Relaxed surfaces of Ga4Sb4Te4CdZn3 (Cm)

Miller indices refer to the conventional cell with roughly a = 17.4 Å, b = 8.7 Å, c = 6.1 Å, beta = 90.1°. A slab's termination, or an adsorbate's site, needn't be the most stable one. Unless it was free, the lattice is the bulk crystal's, which may come from another functional.

A (100) slab (2 Cd, 8 Ga, 8 Sb, 8 Te and 6 Zn atoms), relaxed in r2SCAN+rVV10 with the first 16 atoms held:
32
Lattice="6.161 0 0 0 8.6612 0 0 0 29.6548" pbc="T T F"
Ga 3.081 2.208 11.447
Ga 3.081 6.453 11.447
Sb 4.515 0 11.498
Sb 4.644 4.331 11.592
Cd 0.027 0 13.68
Zn 0.055 4.331 13.683
Te 1.7 2.254 13.751
Te 1.7 6.407 13.751
Te 4.731 4.331 15.904
Te 4.596 0 16.008
Zn 3.125 2.214 16.002
Zn 3.125 6.447 16.002
Sb 1.509 2.165 18.053
Sb 1.509 6.496 18.053
Ga 0.008 0 18.164
Ga 0.006 4.331 18.172
Te 4.796 0 7.062
Te 4.768 4.331 7.09
Zn 3.485 2.152 7.752
Zn 3.485 6.509 7.752
Ga 6.114 0 9.397
Sb 1.471 2.171 9.36
Ga 6.118 4.331 9.395
Sb 1.471 6.49 9.36
Ga 3.047 2.125 20.217
Sb 4.494 4.331 20.203
Ga 3.047 6.536 20.217
Sb 4.623 0 20.283
Zn 0.454 0 21.914
Cd 0.41 4.331 21.962
Te 1.862 2.063 22.612
Te 1.862 6.599 22.612

A (010) slab (3 Cd, 12 Ga, 12 Sb, 12 Te and 9 Zn atoms), relaxed in r2SCAN+rVV10:
48
Lattice="6.161 0 0 -0.0164 17.4271 0 0 0 27.3725" pbc="T T F"
Te 1.621 5.375 7.145
Sb 2.199 0.578 7.498
Zn 2.801 3.119 7.897
Ga 2.062 7.89 8.224
Te 4.686 11.698 9.07
Sb 4.285 16.762 9.226
Ga 0.261 0.962 9.341
Zn 0.077 5.515 9.26
Sb 4.578 7.558 9.274
Te 4.938 3.26 9.44
Ga 0.121 9.522 9.493
Cd 5.596 14.271 9.553
Te 1.772 5.468 11.384
Zn 3.291 11.926 11.365
Te 1.676 14.2 11.425
Zn 3.191 3.199 11.466
Ga 3.226 7.729 11.543
Sb 1.518 1.179 11.629
Sb 1.661 9.872 11.579
Ga 3.089 16.53 11.588
Ga 6.091 1.052 13.686
Te 4.613 3.247 13.686
Cd 0.193 5.466 13.686
Sb 4.71 7.679 13.686
Ga 0.053 9.831 13.686
Te 4.73 12.074 13.686
Zn 0.207 14.201 13.686
Sb 4.681 16.255 13.686
Sb 1.518 1.179 15.743
Ga 3.226 7.729 15.829
Sb 1.661 9.872 15.794
Ga 3.089 16.53 15.784
Zn 3.191 3.199 15.906
Te 1.676 14.2 15.947
Te 1.772 5.468 15.988
Zn 3.291 11.926 16.008
Cd 5.596 14.271 17.819
Te 4.938 3.26 17.932
Ga 0.121 9.522 17.88
Ga 0.261 0.962 18.032
Zn 0.077 5.515 18.112
Sb 4.578 7.558 18.098
Sb 4.285 16.762 18.147
Te 4.686 11.698 18.302
Ga 2.062 7.89 19.148
Zn 2.801 3.119 19.476
Sb 2.199 0.578 19.875
Te 1.621 5.375 20.228

A (211) slab (5 Cd, 20 Ga, 20 Sb, 20 Te and 15 Zn atoms), relaxed in r2SCAN+rVV10 with the first 16 atoms held:
80
Lattice="10.6289 0 0 3.4771 20.1194 0 0 0 23.2922" pbc="T T F"
Te 4.394 1.631 11.539
Zn 7.051 1.669 11.615
Sb 0.848 4.028 11.599
Ga 3.482 4.14 11.571
Sb 7.965 6.498 11.561
Zn 3.395 11.701 11.566
Sb 7.9 14.087 11.599
Ga 10.536 14.205 11.566
Ga 6.95 16.544 11.64
Sb 4.314 16.691 11.605
Ga 10.595 6.509 11.683
Cd 6.995 9.069 11.651
Te 4.189 9.159 11.665
Te 11.368 11.656 11.686
Zn 3.403 19.142 11.67
Te 11.386 19.27 11.754
Sb 4.319 1.356 6.942
Sb 0.82 3.687 6.903
Sb 11.32 11.403 6.951
Sb 7.793 13.987 6.953
Te 11.43 19.241 6.993
Te 7.638 6.533 7.161
Te 4.208 9.101 7.232
Te 4.223 16.594 7.221
Ga 3.307 3.636 7.73
Cd 10.379 6.093 7.693
Ga 10.297 13.693 7.701
Ga 6.769 1.321 7.784
Ga 3.124 11.428 7.812
Zn 6.781 16.214 7.796
Zn 6.688 8.817 7.899
Zn 13.833 18.887 7.887
Zn 3.524 0.445 9.286
Ga 10.658 2.941 9.298
Zn 10.657 10.513 9.349
Ga 7.078 13.02 9.293
Ga 6.983 5.268 9.415
Sb 4.345 5.372 9.404
Zn 3.428 7.835 9.449
Te 7.964 10.476 9.41
Sb 11.475 15.322 9.376
Cd 10.541 17.926 9.371
Sb 8.006 2.834 9.481
Te 11.411 7.938 9.546
Sb 4.431 12.899 9.49
Ga 3.476 15.352 9.463
Te 7.72 17.979 9.485
Te 0.85 0.369 9.58
Sb 4.396 5.326 13.725
Te 4.331 12.935 13.744
Sb 11.445 15.373 13.749
Sb 7.945 17.9 13.695
Te 0.71 0.371 13.849
Te 7.86 2.834 13.849
Zn 10.522 2.919 13.792
Ga 7.04 5.386 13.775
Sb 11.476 7.932 13.752
Zn 6.982 13.012 13.819
Ga 3.455 15.465 13.785
Ga 3.497 7.798 13.917
Te 7.874 10.479 13.947
Ga 10.584 17.855 13.942
Cd 3.554 0.391 13.996
Zn 10.553 10.403 13.972
Ga 10.302 6.288 15.372
Zn 10.238 13.845 15.429
Ga 6.684 16.382 15.369
Zn 3.286 3.799 15.461
Ga 6.728 8.655 15.467
Ga 13.673 18.753 15.475
Zn 6.752 1.163 15.55
Cd 3.181 11.173 15.596
Te 0.739 4.011 16.081
Sb 7.817 6.364 16.148
Te 7.723 14.111 16.132
Te 11.135 11.574 16.247
Sb 4.193 16.475 16.156
Sb 4.265 8.741 16.27
Sb 11.206 18.984 16.256
Te 4.331 1.635 16.388

A (21-1) slab (5 Cd, 20 Ga, 20 Sb, 20 Te and 15 Zn atoms), relaxed in r2SCAN+rVV10 with the first 16 atoms held:
80
Lattice="10.6289 0 0 -3.4961 20.1061 0 0 0 23.3505" pbc="T T F"
Sb 0.945 9.108 11.541
Cd 3.509 1.518 11.635
Sb 7.985 6.584 11.6
Ga 3.575 9.008 11.613
Sb 0.923 16.637 11.6
Ga 7.072 19.086 11.57
Te 0.702 1.552 11.72
Zn 7.088 4.136 11.743
Te 4.431 4.183 11.672
Ga -0.008 6.672 11.685
Zn 7.059 11.562 11.656
Te 7.919 14.09 11.716
Zn -0.054 14.217 11.694
Ga 3.557 16.718 11.683
Sb 4.436 19.19 11.68
Te 4.413 11.554 11.809
Sb 4.445 11.696 6.777
Sb 0.691 1.737 7.032
Sb 0.854 9.324 6.987
Sb 4.365 19.359 7.001
Te 4.108 4.136 7.189
Te 7.98 6.833 7.182
Te 0.827 16.661 7.25
Te 7.852 14.17 7.257
Ga 3.371 9.511 7.719
Ga 3.141 1.782 7.832
Ga 6.807 11.81 7.815
Zn 3.372 17.126 7.843
Ga 6.861 19.529 7.757
Cd 6.768 4.446 7.858
Zn -0.106 7.089 7.863
Zn -0.305 14.445 7.959
Ga 0.046 10.244 9.313
Cd 3.665 12.691 9.289
Ga 7.168 0.171 9.364
Sb 4.516 0.256 9.397
Zn 0.011 2.7 9.39
Sb 4.46 7.837 9.415
Sb -2.614 17.874 9.418
Te 0.826 5.282 9.53
Zn 3.483 5.402 9.46
Ga 7.098 7.896 9.457
Te 4.467 15.43 9.516
Zn 7.125 15.415 9.511
Ga 0.024 17.933 9.456
Sb 8.034 10.351 9.571
Te 0.822 12.817 9.604
Te 7.975 2.735 9.658
Sb 0.926 5.273 13.725
Sb -2.581 17.88 13.708
Ga 7.074 7.773 13.796
Sb 4.434 7.862 13.809
Sb 4.48 15.339 13.756
Ga 0.053 17.803 13.817
Zn 7.037 0.208 13.898
Te 7.911 2.765 13.895
Ga 3.572 5.389 13.947
Cd 0.03 10.223 13.919
Te 7.835 10.347 13.895
Te 0.888 12.937 13.856
Ga 7.131 15.428 13.95
Te 4.382 0.25 13.989
Zn -0.037 2.838 13.98
Zn 3.562 12.892 14.007
Ga -0.241 6.841 15.431
Ga 3.224 16.89 15.426
Zn 3.258 2.035 15.542
Ga 6.759 4.524 15.485
Zn 3.311 9.416 15.517
Zn 6.713 12.052 15.533
Ga -0.36 14.555 15.508
Cd 6.873 19.501 15.556
Sb 4.291 4.292 16.241
Sb 7.878 6.801 16.166
Sb 7.793 14.298 16.246
Sb 0.738 16.827 16.22
Te 4.178 19.186 16.232
Te 0.772 1.849 16.27
Te 4.234 11.715 16.253
Te 0.863 9.019 16.365

A (010) slab (6 Cd, 24 Ga, 24 Sb, 24 Te and 18 Zn atoms), relaxed in r2SCAN+rVV10:
96
Lattice="12.3219 0 0 -0.0164 17.4271 0 0 0 27.5492" pbc="T T F"
Sb 1.316 1.088 7.003
Te 1.745 5.468 7.012
Sb 1.286 9.856 7.001
Te 1.611 14.183 7.181
Ga 2.61 7.791 7.741
Zn 2.621 3.142 7.796
Ga 2.632 16.473 7.812
Zn 2.613 11.878 7.864
Sb 10.465 7.766 9.064
Sb 10.641 16.305 9.087
Te 10.764 3.142 9.217
Cd 12.169 5.598 9.248
Ga 12.26 0.935 9.329
Ga 12.237 9.686 9.33
Te 10.911 12.003 9.259
Te 4.714 3.166 9.43
Te 4.781 11.985 9.432
Zn 12.261 14.285 9.368
Sb 4.598 7.683 9.456
Sb 4.671 16.287 9.476
Ga 6.023 0.994 10.037
Cd 6.13 5.495 9.977
Ga 6.009 9.759 10.049
Zn 6.043 14.184 10.026
Zn 9.544 11.899 11.429
Te 1.731 14.144 11.44
Ga 9.512 16.433 11.406
Sb 1.531 1.127 11.501
Zn 9.587 3.191 11.504
Te 1.714 5.43 11.532
Ga 9.55 7.706 11.484
Sb 1.524 9.807 11.499
Te 8.055 14.132 11.574
Sb 7.941 1.126 11.734
Zn 3.136 3.185 11.721
Ga 3.113 7.708 11.74
Sb 7.935 9.835 11.744
Zn 3.104 11.881 11.654
Ga 3.081 16.443 11.685
Te 8.115 5.419 11.816
Ga 0.124 1.016 13.726
Zn 0.207 5.487 13.702
Ga 0.119 9.724 13.724
Cd 0.146 14.208 13.747
Sb 10.786 16.393 13.737
Ga 6.285 1.016 13.823
Te 4.844 3.282 13.768
Te 11.005 3.282 13.782
Zn 6.368 5.487 13.847
Sb 4.772 7.571 13.798
Sb 10.933 7.571 13.752
Ga 6.28 9.724 13.825
Te 4.697 11.881 13.776
Te 10.858 11.881 13.773
Cd 6.306 14.208 13.802
Sb 4.625 16.393 13.812
Te 1.954 5.419 15.733
Sb 1.78 1.126 15.815
Zn 9.297 3.185 15.828
Ga 9.274 7.708 15.809
Sb 1.774 9.835 15.805
Zn 9.265 11.881 15.895
Ga 9.242 16.443 15.864
Sb 7.692 1.127 16.048
Zn 3.426 3.191 16.045
Te 7.875 5.43 16.017
Te 1.894 14.132 15.975
Ga 3.389 7.706 16.065
Sb 7.685 9.807 16.05
Zn 3.383 11.899 16.12
Te 7.892 14.144 16.109
Ga 3.351 16.433 16.143
Ga 12.184 0.994 17.512
Ga 12.17 9.759 17.5
Zn 12.204 14.184 17.523
Cd 12.291 5.495 17.572
Te 10.875 3.166 18.119
Sb 10.759 7.683 18.093
Te 10.941 11.985 18.118
Sb 10.832 16.287 18.073
Ga 6.099 0.935 18.22
Ga 6.076 9.686 18.22
Zn 6.1 14.285 18.181
Te 4.603 3.142 18.332
Cd 6.008 5.598 18.301
Te 4.75 12.003 18.29
Sb 4.304 7.766 18.485
Sb 4.48 16.305 18.463
Zn 8.774 11.878 19.686
Ga 8.793 16.473 19.737
Zn 8.782 3.142 19.753
Ga 8.771 7.791 19.808
Te 7.772 14.183 20.368
Sb 7.476 1.088 20.546
Te 7.906 5.468 20.538
Sb 7.446 9.856 20.548
